Relaxed structures: BaLaTi2O5

In BaLaTi2O5, every O atom was replaced by C, N or S. Each began in the structure of BaLaTi2O5, and the atoms and the lattice relaxed within its symmetry.

BaLaTi2O5 (P4/mmm), relaxed in PBEsol (VASP):
{"group": "P4/mmm", "cell": {"a": 3.965, "c": 7.546}, "sites": [["Ba", "1a", 0, 0, 0], ["La", "1b", 0, 0, 0.5], ["O", "1c", 0.5, 0.5, 0], ["O", "4i", 0, 0.5, 0.2797], ["Ti", "2h", 0.5, 0.5, 0.2642]]}

BaLaTi2O5 (P4/mmm), relaxed in vdW-DF3-opt2 (Quantum ESPRESSO):
{"group": "P4/mmm", "cell": {"a": 3.99, "c": 7.611}, "sites": [["Ba", "1a", 0, 0, 0], ["La", "1b", 0, 0, 0.5], ["O", "1c", 0.5, 0.5, 0], ["O", "4i", 0, 0.5, 0.28], ["Ti", "2h", 0.5, 0.5, 0.2646]]}

BaLaTi2C5 (P4/mmm), relaxed in PBEsol (VASP):
{"group": "P4/mmm", "cell": {"a": 4.102, "c": 8.179}, "sites": [["Ba", "1a", 0, 0, 0], ["C", "1c", 0.5, 0.5, 0], ["C", "4i", 0, 0.5, 0.29], ["La", "1b", 0, 0, 0.5], ["Ti", "2h", 0.5, 0.5, 0.2471]]}

BaLaTi2C5 (P4/mmm), relaxed in vdW-DF3-opt2 (Quantum ESPRESSO):
{"group": "P4/mmm", "cell": {"a": 4.129, "c": 8.245}, "sites": [["Ba", "1a", 0, 0, 0], ["C", "1c", 0.5, 0.5, 0], ["C", "4i", 0, 0.5, 0.2894], ["La", "1b", 0, 0, 0.5], ["Ti", "2h", 0.5, 0.5, 0.2463]]}

BaLaTi2N5 (P4/mmm), relaxed in PBEsol (VASP):
{"group": "P4/mmm", "cell": {"a": 3.946, "c": 8.039}, "sites": [["Ba", "1a", 0, 0, 0], ["La", "1b", 0, 0, 0.5], ["N", "1c", 0.5, 0.5, 0], ["N", "4i", 0, 0.5, 0.2956], ["Ti", "2h", 0.5, 0.5, 0.236]]}

BaLaTi2N5 (P4/mmm), relaxed in vdW-DF3-opt2 (Quantum ESPRESSO):
{"group": "P4/mmm", "cell": {"a": 3.974, "c": 8.094}, "sites": [["Ba", "1a", 0, 0, 0], ["La", "1b", 0, 0, 0.5], ["N", "1c", 0.5, 0.5, 0], ["N", "4i", 0, 0.5, 0.2947], ["Ti", "2h", 0.5, 0.5, 0.2354]]}

BaLaTi2S5 (P4/mmm), relaxed in PBEsol (VASP):
{"group": "P4/mmm", "cell": {"a": 4.723, "c": 8.526}, "sites": [["Ba", "1a", 0, 0, 0], ["La", "1b", 0, 0, 0.5], ["S", "1c", 0.5, 0.5, 0], ["S", "4i", 0, 0.5, 0.2919], ["Ti", "2h", 0.5, 0.5, 0.2702]]}

BaLaTi2S5 (P4/mmm), relaxed in vdW-DF3-opt2 (Quantum ESPRESSO):
{"group": "P4/mmm", "cell": {"a": 4.759, "c": 8.597}, "sites": [["Ba", "1a", 0, 0, 0], ["La", "1b", 0, 0, 0.5], ["S", "1c", 0.5, 0.5, 0], ["S", "4i", 0, 0.5, 0.2919], ["Ti", "2h", 0.5, 0.5, 0.2703]]}

BaLaTi2N5 (P4/mmm), held on the lattice of BaLaTi2O5, relaxed in r2SCAN (VASP):
{"group": "P4/mmm", "cell": {"a": 3.986, "c": 7.661}, "sites": [["Ba", "1a", 0, 0, 0], ["La", "1b", 0, 0, 0.5], ["N", "1c", 0.5, 0.5, 0], ["N", "4i", 0, 0.5, 0.296], ["Ti", "2h", 0.5, 0.5, 0.2423]]}

BaLaTi2N5 (P4/mmm), held on the lattice of BaLaTi2O5, relaxed in PBEsol (VASP):
{"group": "P4/mmm", "cell": {"a": 3.965, "c": 7.546}, "sites": [["Ba", "1a", 0, 0, 0], ["La", "1b", 0, 0, 0.5], ["N", "1c", 0.5, 0.5, 0], ["N", "4i", 0, 0.5, 0.2974], ["Ti", "2h", 0.5, 0.5, 0.2451]]}

BaLaTi2N5 (P4/mmm), held on the lattice of BaLaTi2O5, relaxed in vdW-DF3-opt2 (Quantum ESPRESSO):
{"group": "P4/mmm", "cell": {"a": 3.99, "c": 7.611}, "sites": [["Ba", "1a", 0, 0, 0], ["La", "1b", 0, 0, 0.5], ["N", "1c", 0.5, 0.5, 0], ["N", "4i", 0, 0.5, 0.2963], ["Ti", "2h", 0.5, 0.5, 0.2441]]}
